Relaxed structures from a DFT study of a regular O atom near the interface of amorphous Al2O3 on bixbyite In2O3(001)

They can include metastable forms and reference structures, such as a clean host or a free molecule. Learned potentials proposed many of the starting structures, and made any amorphous part.

A reaction's end (Al44HIn48O138, charge +1), relaxed in r2SCAN:
231
Lattice="10.1571 0 0 0 10.1571 0 0 0 26.5713" pbc="T T T"
O 6.488 4.039 0.116
O 1.96 4.521 0.275
O 3.876 9.478 0.34
In 2.674 7.777 0.948
In 7.871 2.699 1.111
In 0.079 4.966 1.08
In 7.598 7.76 1.137
In 0.209 9.837 1.059
In 5.288 0.576 1.241
In 2.702 2.788 1.234
In 5.345 5.436 1.256
O 9.31 1.245 2.084
O 1.195 6.442 2.134
O 6.304 9.1 2.129
O 4.199 4.035 2.226
O 4.002 6.795 2.33
O 1.715 9.172 2.406
O 3.659 1.337 2.541
O 8.736 4.136 2.477
O 6.791 6.342 2.52
O 9.07 8.662 2.462
O 6.501 1.743 2.618
O 1.366 3.634 2.68
In 7.82 0.121 3.315
In 2.652 5.246 3.307
In 0.474 7.761 3.643
In 9.972 2.671 3.674
In 5.514 7.76 3.661
In 4.913 2.675 3.756
In 2.66 0.151 3.983
In 7.785 5.221 4.053
O 1.342 1.696 4.827
O 6.438 3.674 4.824
O 9.102 6.804 4.797
O 3.998 8.719 4.756
O 8.738 1.262 4.862
O 3.65 4.136 4.902
O 1.725 6.351 4.877
O 6.787 9.187 4.851
O 6.311 6.433 5.231
O 1.246 9.103 5.205
O 4.094 1.329 5.274
O 9.201 4.023 5.256
In 0.147 0.485 6.21
In 2.679 2.698 6.211
In 7.772 2.684 6.218
In 5.214 4.893 6.228
In 0.153 5.577 6.209
In 2.666 7.77 6.207
In 7.747 7.769 6.198
In 5.222 9.956 6.198
O 6.333 1.348 7.176
O 1.261 4.038 7.2
O 4.095 6.432 7.195
O 9.179 9.106 7.172
O 8.724 6.348 7.549
O 3.637 9.195 7.546
O 1.713 1.269 7.578
O 9.107 1.711 7.636
O 6.79 4.111 7.553
O 1.333 6.807 7.647
O 6.405 8.735 7.623
O 4.017 3.652 7.667
In 7.75 0.146 8.386
In 2.678 5.231 8.413
In 0.498 2.683 8.743
In 4.857 7.784 8.743
In 9.937 7.771 8.744
In 5.565 2.688 8.753
In 2.671 0.154 9.097
In 7.764 5.227 9.076
O 9.118 3.646 9.848
O 6.405 6.806 9.841
O 6.784 1.255 9.932
O 4.013 1.724 9.925
O 1.311 8.748 9.884
O 8.71 9.196 9.939
O 1.722 4.108 9.977
O 3.622 6.365 9.958
O 6.367 4.037 10.302
O 9.182 6.417 10.33
O 4.076 9.141 10.326
O 1.242 1.348 10.364
In 7.792 2.665 11.241
In 5.231 5.576 11.248
In 5.193 0.532 11.308
In 2.677 2.666 11.332
In 0.158 4.867 11.261
In 2.652 7.805 11.273
In 7.723 7.765 11.267
In 0.107 9.97 11.299
O 4.129 4.021 12.182
O 6.279 9.127 12.218
O 1.22 6.414 12.331
O 9.178 1.333 12.389
O 6.431 1.803 12.636
O 8.792 4.059 12.584
O 6.761 6.332 12.623
O 4 6.867 12.657
O 9.072 8.735 12.655
O 1.665 9.166 12.677
O 1.387 3.643 12.767
O 3.624 1.307 12.855
In 2.725 5.271 13.379
In 7.673 0.105 13.451
In 4.923 2.751 13.841
In 0.382 7.717 13.806
In 5.448 7.808 13.812
In 10.019 2.698 13.884
In 7.905 5.207 14.053
In 2.555 0.062 14.267
O 4.004 4.45 14.822
O 8.92 6.861 14.842
O 6.937 8.908 14.874
O 4.141 9.046 14.999
O 1.067 1.399 15.067
O 6.705 3.613 15.058
O 8.666 1.088 15.226
O 5.814 1.255 15.197
O 2.088 6.303 15.223
O 9.329 4.087 15.334
O 6.301 6.297 15.361
O 1.033 8.894 15.47
Al 7.262 2.033 15.775
Al 7.606 7.6 15.761
Al 4.784 0.147 16.083
Al 10.146 0.196 16.06
O 3.352 1.185 16.247
Al 6.012 4.776 16.234
O 1.631 3.875 16.345
Al 3.071 4.958 16.277
Al 1.922 2.098 16.728
Al 0.061 4.766 16.688
Al 1.664 7.321 16.654
O 9.123 9.077 16.987
O 4.64 4.11 17.129
O 0.115 6.505 17.213
H 8.293 9.422 17.339
O 7.455 4.897 17.389
O 7.142 7.653 17.447
O 0.625 1.08 17.517
O 7.296 2.068 17.544
O 2.856 6.146 17.616
O 5.593 9.894 17.574
O 1.465 8.509 18.022
O 9.769 3.933 18.282
O 2.436 2.802 18.443
Al 7.997 3.478 18.407
Al 9.924 8.033 18.441
Al 7.595 6.301 18.462
Al 4.16 3.216 18.561
Al 5.845 8.299 18.617
Al 6.474 0.843 18.733
O 4.131 8.006 18.986
Al 0.741 0.701 19.264
O 4.988 1.819 19.365
Al 1.081 3.596 19.351
Al 3.32 6.216 19.401
O 6.197 6.609 19.42
Al 2.597 8.73 19.366
O 8.92 6.904 19.5
O 6.818 9.427 19.6
O 9.729 9.514 19.603
O 6.934 3.933 19.715
O 4.273 4.575 19.661
O 2.445 0.285 19.754
O 7.708 1.464 20.025
O 0.288 2.195 20.152
O 1.861 4.903 20.227
O 2.064 7.335 20.287
Al 5.929 5.332 20.617
Al 8.232 9.841 20.674
Al 3.927 1.024 20.778
Al 6.499 2.587 20.924
O 4.271 6.279 21.213
Al 8.569 6.781 21.308
Al 3.694 4.246 21.428
O 3.096 2.489 21.502
Al 9.273 2.278 21.569
Al 1.657 6.172 21.649
O 5.54 1.236 21.723
O 5.448 3.951 21.786
O 7.297 5.683 21.751
O 7.891 8.378 21.802
O 3.732 9.505 21.761
O 9.175 0.546 22.009
O 10.054 6.115 22.029
O 7.767 2.96 22.105
Al 3.99 7.731 22.208
O 0.156 3.397 22.498
O 2.49 4.688 22.676
Al 1.832 2.866 22.82
O 1.492 0.984 22.936
O 2.395 7.367 22.859
Al 6.944 4.239 23.101
Al 2.931 0.004 23.199
Al 0.007 0.087 23.402
Al 9.966 4.949 23.426
Al 6.942 8.303 23.355
Al 5.734 1.195 23.474
O 5.22 7.751 23.494
O 0.108 8.581 23.949
O 6.906 10.033 23.974
O 4.109 0.932 24.111
O 6.166 2.741 24.157
O 8.435 4.67 24.178
O 6.124 5.4 24.171
O 7.952 7.375 24.434
Al 1.755 7.716 24.544
O 1.657 3.17 24.597
O 0.862 5.883 24.571
O 2.497 9.362 24.654
O 9.495 1.07 24.775
Al 4.834 6.366 24.897
Al 2.333 4.887 25.169
O 4.112 4.593 25.304
Al 7.489 5.796 25.273
Al 7.93 0.365 25.374
O 3.136 6.819 25.447
Al 9.449 7.78 25.394
Al 0.473 2.263 25.574
Al 5.274 3.278 25.576
Al 3.233 0.483 25.747
O 6.023 6.743 26.291
O 0.88 8.083 26.32
O 8.611 9.158 26.303
O 4.224 2.015 26.427
O 1.598 1.18 26.522
O 6.941 1.186 26.509
O 8.794 6.348 26.544
O 9.591 3.236 26.555

A reaction's end (Al44HIn48O138, charge +1), relaxed in r2SCAN:
231
Lattice="10.1571 0 0 0 10.1571 0 0 0 26.5713" pbc="T T T"
O 6.49 4.042 0.114
O 1.959 4.518 0.263
O 3.878 9.482 0.335
In 2.678 7.779 0.94
In 7.873 2.704 1.107
In 0.082 4.969 1.069
In 7.596 7.765 1.131
In 0.21 9.839 1.053
In 5.287 0.582 1.238
In 2.703 2.792 1.227
In 5.345 5.441 1.25
O 9.313 1.25 2.084
O 1.197 6.446 2.127
O 6.306 9.107 2.126
O 4.199 4.041 2.22
O 4.004 6.801 2.328
O 1.717 9.177 2.4
O 3.66 1.346 2.537
O 8.738 4.144 2.471
O 6.79 6.349 2.516
O 9.07 8.668 2.456
O 6.502 1.751 2.616
O 1.37 3.64 2.674
In 7.824 0.132 3.309
In 2.653 5.254 3.3
In 0.477 7.771 3.633
In 9.974 2.682 3.667
In 5.515 7.77 3.655
In 4.915 2.687 3.751
In 2.658 0.164 3.976
In 7.79 5.236 4.045
O 4.001 8.737 4.746
O 1.345 1.713 4.827
O 6.439 3.691 4.819
O 9.104 6.821 4.793
O 6.79 9.203 4.845
O 8.74 1.277 4.861
O 3.652 4.15 4.898
O 1.727 6.364 4.869
O 9.205 4.041 5.249
O 6.317 6.451 5.229
O 1.244 9.12 5.198
O 4.094 1.347 5.271
In 0.15 0.506 6.207
In 2.682 2.716 6.21
In 7.777 2.705 6.21
In 5.218 4.91 6.221
In 0.157 5.595 6.202
In 2.667 7.788 6.193
In 7.753 7.791 6.193
In 5.227 9.978 6.187
O 6.337 1.373 7.172
O 1.259 4.056 7.201
O 4.094 6.45 7.18
O 9.183 9.132 7.172
O 8.733 6.372 7.545
O 3.635 9.217 7.529
O 1.71 1.292 7.582
O 9.111 1.744 7.639
O 6.8 4.132 7.55
O 1.337 6.828 7.637
O 6.411 8.766 7.613
O 4.024 3.675 7.665
In 7.753 0.179 8.381
In 2.677 5.251 8.404
In 4.856 7.808 8.716
In 9.95 7.796 8.737
In 0.499 2.706 8.753
In 5.578 2.713 8.751
In 2.668 0.17 9.086
In 7.771 5.252 9.069
O 6.407 6.833 9.8
O 6.801 1.288 9.939
O 4.014 1.742 9.899
O 9.125 3.664 9.897
O 3.619 6.395 9.941
O 1.319 8.768 9.882
O 8.722 9.236 9.934
O 1.722 4.133 9.974
O 6.385 4.072 10.302
O 9.187 6.441 10.323
O 4.082 9.16 10.302
O 1.238 1.373 10.378
In 5.215 5.613 11.216
In 7.717 7.807 11.224
In 5.182 0.547 11.289
In 2.705 2.695 11.316
In 7.789 2.717 11.272
In 0.158 4.895 11.276
In 2.676 7.828 11.275
In 0.119 9.99 11.307
O 4.155 4.044 12.158
O 6.261 9.134 12.213
O 1.248 6.42 12.316
O 9.173 1.36 12.466
O 6.744 6.396 12.54
O 6.419 1.823 12.606
O 9.076 8.749 12.636
O 1.392 3.659 12.742
O 8.816 4.11 12.701
O 4.022 6.901 12.67
O 1.666 9.174 12.663
O 3.628 1.307 12.824
In 7.624 0.125 13.372
In 2.77 5.287 13.366
In 0.385 7.698 13.771
In 4.921 2.715 13.878
In 10.115 2.705 13.878
In 5.512 7.792 13.89
In 7.718 5.298 14.009
In 2.59 0.031 14.252
O 3.789 4.212 14.805
O 8.93 6.778 14.809
O 7.104 8.918 14.886
O 4.281 9.167 14.914
O 6.611 3.721 15.003
O 1.005 1.269 15.073
O 6.043 1.324 15.206
O 2.14 6.228 15.227
O 6.143 6.269 15.283
O 1.143 8.773 15.448
O 8.607 0.802 15.455
O 9.062 3.464 15.595
H 7.947 0.105 15.695
Al 7.492 2.312 15.779
Al 7.992 7.842 15.93
Al 4.903 0.248 16.025
O 3.412 1.246 16.144
Al 0.089 10.13 16.157
O 1.483 3.77 16.273
Al 5.994 4.835 16.276
Al 2.974 4.855 16.259
Al 1.916 2.034 16.695
Al 10.044 4.521 16.73
Al 1.553 7.125 16.683
O 9.155 8.877 16.906
O 4.614 4.124 17.112
O 0.013 6.258 17.091
O 7.464 4.842 17.401
O 7.064 7.55 17.39
O 0.709 0.954 17.541
O 7.266 2.097 17.535
O 5.588 9.89 17.54
O 2.736 5.993 17.651
O 1.379 8.349 18.037
O 2.429 2.802 18.395
O 9.726 3.823 18.381
Al 9.798 8.139 18.445
Al 4.163 3.206 18.544
Al 7.959 3.41 18.5
Al 7.589 6.27 18.452
Al 5.842 8.279 18.567
Al 6.487 0.828 18.677
O 4.115 7.928 18.887
Al 0.77 0.678 19.308
O 4.981 1.799 19.346
Al 2.588 8.656 19.303
Al 1.095 3.565 19.374
Al 3.294 6.151 19.39
O 6.216 6.608 19.443
O 8.912 6.918 19.478
O 6.788 9.429 19.588
O 9.703 9.547 19.618
O 2.468 0.212 19.724
O 6.889 3.948 19.746
O 4.261 4.545 19.668
O 7.709 1.496 19.982
O 0.344 2.156 20.205
O 1.859 4.873 20.254
O 2.119 7.308 20.318
Al 5.922 5.344 20.643
Al 8.192 9.852 20.67
Al 3.947 0.989 20.763
Al 6.49 2.584 20.928
O 4.292 6.253 21.227
Al 8.563 6.782 21.294
Al 3.701 4.219 21.437
O 3.103 2.457 21.495
Al 9.287 2.273 21.589
O 5.558 1.219 21.716
Al 1.662 6.156 21.662
O 5.447 3.939 21.809
O 7.304 5.68 21.768
O 7.88 8.377 21.794
O 3.748 9.496 21.767
O 9.144 0.542 22.015
O 10.052 6.114 22.02
O 7.774 2.957 22.097
Al 3.986 7.715 22.197
O 0.161 3.395 22.512
O 2.503 4.663 22.691
Al 1.837 2.847 22.82
O 1.481 0.966 22.921
O 2.4 7.349 22.87
Al 6.946 4.233 23.103
Al 2.929 10.154 23.192
Al 10.152 0.074 23.395
Al 9.957 4.952 23.422
Al 6.936 8.293 23.351
Al 5.731 1.187 23.472
O 5.216 7.739 23.491
O 0.107 8.571 23.943
O 6.899 10.023 23.977
O 4.102 0.936 24.102
O 6.174 2.728 24.159
O 8.434 4.662 24.184
O 6.124 5.39 24.177
O 7.951 7.37 24.431
Al 1.758 7.712 24.548
O 1.671 3.141 24.599
O 0.865 5.869 24.565
O 2.494 9.362 24.651
O 9.493 1.063 24.771
Al 4.833 6.367 24.891
Al 2.333 4.868 25.152
O 4.112 4.592 25.302
Al 7.488 5.791 25.274
Al 7.925 0.363 25.371
Al 9.446 7.778 25.39
O 3.14 6.821 25.453
Al 0.472 2.254 25.572
Al 5.278 3.28 25.57
Al 3.232 0.484 25.741
O 6.024 6.747 26.288
O 0.878 8.079 26.315
O 8.61 9.156 26.298
O 4.226 2.017 26.422
O 1.595 1.174 26.524
O 6.945 1.185 26.512
O 8.794 6.347 26.542
O 9.594 3.232 26.551

A reaction's end (Al44HIn48O138, charge +1), relaxed in HSE06:
231
Lattice="10.1571 0 0 0 10.1571 0 0 0 26.5713" pbc="T T T"
O 9.584 3.223 -0.001
O 6.449 3.995 0.174
O 1.95 4.494 0.27
O 3.87 9.484 0.36
In 2.678 7.781 0.959
In 7.867 2.688 1.124
In 0.084 4.949 1.089
In 0.209 9.841 1.079
In 2.707 2.787 1.246
In 7.611 7.758 1.151
In 5.288 0.572 1.25
In 5.354 5.433 1.274
O 9.306 1.242 2.101
O 1.19 6.434 2.14
O 6.31 9.094 2.131
O 4.188 4.045 2.24
O 4.003 6.793 2.331
O 1.709 9.169 2.414
O 8.735 4.134 2.482
O 6.792 6.348 2.527
O 9.07 8.668 2.475
O 3.658 1.341 2.55
O 6.491 1.731 2.63
O 1.365 3.633 2.685
In 7.816 0.126 3.323
In 2.644 5.247 3.311
In 0.472 7.759 3.645
In 9.969 2.677 3.679
In 5.51 7.769 3.662
In 4.907 2.681 3.76
In 2.654 0.158 3.987
In 7.784 5.226 4.055
O 1.337 1.701 4.829
O 6.43 3.687 4.822
O 9.096 6.809 4.8
O 3.995 8.73 4.752
O 8.734 1.276 4.863
O 3.647 4.141 4.906
O 1.719 6.36 4.874
O 6.777 9.195 4.851
O 6.307 6.443 5.228
O 1.241 9.113 5.202
O 4.085 1.34 5.274
O 9.193 4.035 5.256
In 0.14 0.497 6.207
In 2.672 2.71 6.21
In 7.764 2.699 6.214
In 5.205 4.908 6.224
In 0.144 5.59 6.207
In 2.657 7.783 6.201
In 7.737 7.782 6.194
In 5.213 9.969 6.194
O 6.324 1.365 7.168
O 1.255 4.054 7.194
O 4.083 6.447 7.189
O 9.162 9.125 7.159
O 6.779 4.127 7.547
O 8.713 6.367 7.547
O 3.625 9.21 7.535
O 1.698 1.292 7.572
O 9.098 1.728 7.629
O 1.318 6.82 7.632
O 6.391 8.754 7.616
O 4.008 3.675 7.662
In 7.734 0.171 8.373
In 2.666 5.252 8.403
In 0.48 2.712 8.734
In 5.556 2.711 8.742
In 4.838 7.805 8.732
In 9.924 7.792 8.726
In 2.655 0.177 9.082
In 7.752 5.246 9.07
O 9.104 3.675 9.848
O 6.383 6.82 9.83
O 6.771 1.29 9.92
O 3.996 1.749 9.91
O 3.603 6.396 9.946
O 1.292 8.774 9.852
O 8.694 9.22 9.911
O 1.696 4.147 9.964
O 1.23 1.385 10.339
O 6.353 4.066 10.29
O 9.169 6.447 10.321
O 4.055 9.165 10.304
In 7.769 2.702 11.237
In 5.21 5.596 11.239
In 7.691 7.795 11.235
In 5.168 0.563 11.282
In 2.663 2.707 11.313
In 0.142 4.904 11.258
In 2.628 7.833 11.254
In 0.083 10.017 11.258
O 4.109 4.055 12.168
O 6.254 9.164 12.182
O 9.155 1.374 12.377
O 1.194 6.443 12.385
O 6.408 1.818 12.621
O 8.762 4.112 12.577
O 6.736 6.377 12.618
O 3.966 6.878 12.64
O 9.021 8.788 12.6
O 1.644 9.217 12.596
O 1.365 3.689 12.734
O 3.593 1.336 12.826
In 7.645 0.132 13.429
In 2.715 5.291 13.409
In 0.318 7.808 13.74
In 4.901 2.742 13.825
In 5.401 7.861 13.755
In 10.002 2.752 13.853
In 7.896 5.263 14.058
In 2.498 0.104 14.24
O 3.939 4.342 14.806
O 6.867 8.929 14.838
O 8.875 6.959 14.86
O 4.107 9.091 14.933
O 1.039 1.513 15.07
O 6.725 3.621 15.065
O 8.626 1.105 15.21
O 5.776 1.276 15.2
O 9.345 4.149 15.295
O 2.25 6.303 15.331
O 0.932 9.076 15.271
O 6.278 6.274 15.362
Al 7.225 2.03 15.78
Al 7.492 7.631 15.76
Al 10.101 0.277 16.024
Al 4.753 0.144 16.067
O 3.315 1.167 16.229
Al 6.072 4.759 16.27
Al 3.12 4.884 16.3
H 9.64 8.318 16.278
O 1.63 3.874 16.382
Al 1.909 2.097 16.718
Al 0.05 4.716 16.703
Al 1.771 7.093 16.843
O 9.235 8.944 16.905
O 4.68 4.083 17.131
O 0.144 6.44 17.209
O 7.491 4.889 17.421
O 7.1 7.632 17.449
O 0.616 1.072 17.512
O 7.282 2.074 17.544
O 5.553 9.887 17.571
O 2.906 6.003 17.73
O 1.506 8.431 18.007
O 9.776 3.896 18.298
Al 8.005 3.451 18.437
Al 9.917 8.082 18.446
O 2.455 2.783 18.451
Al 7.603 6.312 18.472
Al 4.179 3.2 18.576
Al 5.848 8.3 18.62
Al 6.485 0.819 18.71
O 4.144 7.971 18.995
Al 0.762 0.712 19.26
O 5.001 1.8 19.376
Al 1.109 3.588 19.361
Al 2.614 8.701 19.376
Al 3.377 6.187 19.481
O 6.218 6.597 19.451
O 8.937 6.924 19.491
O 6.806 9.428 19.61
O 9.745 9.53 19.581
O 2.453 0.255 19.748
O 6.947 3.914 19.738
O 4.308 4.539 19.695
O 7.723 1.456 20.014
O 0.311 2.19 20.164
O 1.891 4.876 20.262
O 2.096 7.316 20.316
Al 5.96 5.305 20.635
Al 8.237 9.84 20.66
Al 3.945 1.008 20.786
Al 6.513 2.565 20.933
O 4.286 6.26 21.231
Al 8.585 6.777 21.307
O 3.111 2.463 21.521
Al 3.715 4.212 21.451
Al 9.29 2.267 21.577
O 5.552 1.224 21.736
Al 1.679 6.15 21.673
O 5.471 3.937 21.813
O 7.327 5.668 21.76
O 7.906 8.374 21.797
O 3.737 9.497 21.773
O 9.193 0.531 22.002
O 10.071 6.108 22.028
O 7.78 2.935 22.119
Al 3.999 7.721 22.22
O 0.166 3.392 22.501
O 2.512 4.662 22.697
Al 1.837 2.853 22.831
O 1.498 0.976 22.95
O 2.415 7.347 22.878
Al 6.96 4.222 23.117
Al 2.942 0.004 23.21
Al 0.013 0.081 23.409
Al 9.981 4.946 23.427
Al 6.953 8.308 23.35
Al 5.74 1.194 23.487
O 5.239 7.739 23.491
O 0.126 8.58 23.962
O 6.914 10.032 23.982
O 4.117 0.929 24.123
O 6.175 2.733 24.18
O 8.45 4.68 24.184
O 6.143 5.391 24.185
O 7.968 7.398 24.437
O 1.65 3.157 24.603
O 0.882 5.872 24.569
Al 1.773 7.708 24.56
O 2.513 9.356 24.661
O 9.496 1.064 24.779
Al 4.844 6.347 24.912
Al 2.336 4.868 25.169
O 4.115 4.586 25.301
Al 7.509 5.829 25.258
Al 7.934 0.36 25.384
Al 9.465 7.794 25.407
O 3.153 6.814 25.469
Al 0.471 2.258 25.588
Al 5.27 3.268 25.593
Al 3.231 0.48 25.76
O 6.039 6.722 26.3
O 0.894 8.085 26.33
O 8.626 9.161 26.32
O 4.216 2.007 26.438
O 1.591 1.175 26.536
O 6.947 1.168 26.527
O 8.802 6.359 26.546

A reaction's end (Al44HIn48O138, charge +1), relaxed in HSE06:
231
Lattice="10.1571 0 0 0 10.1571 0 0 0 26.5713" pbc="T T T"
O 6.457 3.993 0.166
O 1.952 4.498 0.258
O 3.869 9.474 0.353
In 2.672 7.776 0.954
In 7.871 2.686 1.122
In 0.088 4.946 1.083
In 7.614 7.756 1.149
In 0.21 9.84 1.079
In 5.284 0.568 1.25
In 2.711 2.792 1.237
In 5.355 5.431 1.266
O 9.307 1.244 2.1
O 1.19 6.434 2.137
O 6.312 9.094 2.127
O 4.189 4.045 2.234
O 4.004 6.793 2.324
O 1.711 9.17 2.412
O 3.658 1.343 2.546
O 8.737 4.137 2.478
O 6.791 6.348 2.522
O 9.072 8.669 2.471
O 6.491 1.731 2.625
O 1.367 3.635 2.676
In 7.819 0.13 3.323
In 2.646 5.25 3.31
In 0.476 7.764 3.645
In 9.971 2.684 3.678
In 5.512 7.772 3.661
In 4.91 2.686 3.758
In 2.654 0.166 3.987
In 7.788 5.234 4.054
O 1.341 1.712 4.83
O 6.432 3.696 4.817
O 9.098 6.82 4.801
O 3.999 8.739 4.751
O 6.78 9.202 4.849
O 8.737 1.285 4.862
O 3.65 4.15 4.902
O 1.722 6.369 4.874
O 6.312 6.453 5.227
O 1.243 9.124 5.2
O 4.087 1.349 5.273
O 9.197 4.047 5.254
In 0.143 0.51 6.21
In 2.675 2.722 6.214
In 7.766 2.712 6.213
In 5.207 4.919 6.223
In 0.147 5.604 6.212
In 2.661 7.795 6.201
In 7.743 7.795 6.199
In 5.217 9.981 6.194
O 6.329 1.379 7.167
O 1.26 4.072 7.195
O 4.086 6.46 7.19
O 9.17 9.139 7.168
O 6.785 4.144 7.544
O 3.626 9.224 7.538
O 1.699 1.305 7.576
O 9.103 1.746 7.628
O 8.722 6.385 7.551
O 1.323 6.842 7.638
O 6.395 8.772 7.614
O 4.011 3.691 7.662
In 7.74 0.189 8.376
In 2.672 5.274 8.41
In 0.48 2.731 8.736
In 5.561 2.73 8.743
In 4.841 7.819 8.732
In 9.937 7.811 8.744
In 2.657 0.189 9.088
In 7.752 5.272 9.071
O 6.392 6.847 9.824
O 6.779 1.313 9.918
O 4.004 1.761 9.903
O 9.105 3.699 9.851
O 1.305 8.785 9.899
O 8.703 9.242 9.918
O 1.693 4.17 9.959
O 3.611 6.419 9.959
O 1.236 1.4 10.342
O 6.351 4.094 10.287
O 9.176 6.473 10.326
O 4.057 9.179 10.308
In 7.764 2.746 11.243
In 7.692 7.825 11.244
In 5.186 0.56 11.272
In 2.671 2.743 11.29
In 0.128 4.922 11.269
In 5.225 5.638 11.254
In 2.667 7.854 11.299
In 0.089 10.04 11.269
O 4.121 4.082 12.159
O 6.253 9.164 12.203
O 9.146 1.403 12.363
O 1.222 6.454 12.386
O 6.407 1.832 12.606
O 8.727 4.171 12.602
O 6.765 6.412 12.6
O 9.052 8.816 12.612
O 1.345 3.702 12.711
O 3.99 6.887 12.689
O 1.634 9.22 12.68
O 3.601 1.366 12.78
In 7.626 0.153 13.392
In 2.722 5.293 13.407
In 0.334 7.792 13.734
In 4.918 2.765 13.794
In 9.964 2.794 13.836
In 5.477 7.768 13.911
In 7.839 5.343 14.12
In 2.555 0.209 14.206
O 3.757 4.174 14.795
O 8.934 7.008 14.856
O 6.954 8.966 14.858
O 4.099 9.081 14.912
O 0.977 1.528 15.069
O 6.671 3.584 15.056
O 8.572 1.157 15.182
O 5.709 1.259 15.186
O 9.273 4.146 15.291
O 6.102 6.149 15.264
O 0.974 9.19 15.32
O 2.228 6.267 15.403
Al 7.149 2.017 15.769
Al 7.977 8.08 15.92
Al 4.723 0.112 16.06
Al 9.959 0.364 16.065
O 3.251 1.101 16.23
H 1.334 8.908 16.182
Al 6.047 4.735 16.268
Al 3.085 4.785 16.305
O 1.546 3.841 16.422
Al 1.868 2.075 16.716
Al 10.099 4.631 16.728
O 9.136 9.079 16.874
Al 1.692 6.831 16.98
O 4.653 4.026 17.116
O 0.03 6.341 17.241
O 7.48 4.822 17.404
O 7.108 7.577 17.357
O 0.584 1.071 17.531
O 7.24 2.026 17.533
O 5.541 9.845 17.546
O 2.864 5.834 17.807
O 1.462 8.365 17.876
O 9.728 3.824 18.332
Al 9.799 8.165 18.33
Al 7.962 3.387 18.446
Al 7.614 6.28 18.4
O 2.438 2.748 18.457
Al 5.851 8.248 18.546
Al 4.162 3.166 18.581
Al 6.462 0.772 18.696
O 4.124 7.923 18.898
Al 0.753 0.712 19.28
Al 2.587 8.653 19.279
O 4.968 1.744 19.359
Al 1.097 3.566 19.369
O 6.196 6.534 19.357
O 8.897 6.968 19.445
Al 3.426 6.168 19.492
O 6.804 9.371 19.568
O 9.746 9.527 19.567
O 2.437 0.194 19.702
O 6.903 3.867 19.73
O 4.301 4.497 19.712
O 7.692 1.42 19.992
O 0.318 2.172 20.198
O 1.874 4.827 20.302
O 2.096 7.282 20.25
Al 5.962 5.281 20.605
Al 8.222 9.826 20.641
Al 3.945 0.969 20.775
Al 6.516 2.537 20.937
O 4.312 6.28 21.197
Al 8.578 6.783 21.26
O 3.111 2.422 21.523
Al 3.716 4.165 21.457
Al 9.311 2.259 21.611
Al 1.67 6.139 21.639
O 5.554 1.204 21.733
O 7.329 5.662 21.712
O 5.475 3.926 21.819
O 7.895 8.37 21.785
O 3.733 9.494 21.764
O 9.183 0.518 21.994
O 10.062 6.11 21.998
O 7.788 2.928 22.107
Al 4.002 7.719 22.21
O 0.174 3.394 22.524
O 2.544 4.642 22.714
Al 1.845 2.844 22.842
O 2.407 7.336 22.839
O 1.486 0.966 22.945
Al 6.953 4.218 23.104
Al 2.937 0.004 23.2
Al 6.951 8.304 23.343
Al 0.005 0.066 23.403
Al 9.968 4.96 23.41
Al 5.736 1.185 23.487
O 5.237 7.74 23.482
O 0.126 8.566 23.953
O 6.911 10.026 23.98
O 4.111 0.926 24.118
O 6.176 2.726 24.174
O 8.442 4.682 24.167
O 6.142 5.396 24.163
O 7.967 7.397 24.431
O 0.884 5.864 24.546
Al 1.771 7.693 24.536
O 1.672 3.134 24.612
O 2.517 9.34 24.644
O 9.493 1.057 24.77
Al 4.843 6.338 24.903
Al 2.346 4.859 25.152
Al 7.505 5.828 25.248
O 4.128 4.578 25.312
Al 7.932 0.356 25.382
O 3.15 6.8 25.439
Al 9.465 7.79 25.405
Al 0.473 2.248 25.583
Al 5.277 3.255 25.595
Al 3.227 0.468 25.754
O 6.039 6.716 26.289
O 0.897 8.076 26.32
O 8.628 9.159 26.317
O 4.216 1.997 26.435
O 1.589 1.16 26.532
O 6.945 1.167 26.523
O 8.802 6.355 26.537
O 9.587 3.218 26.562
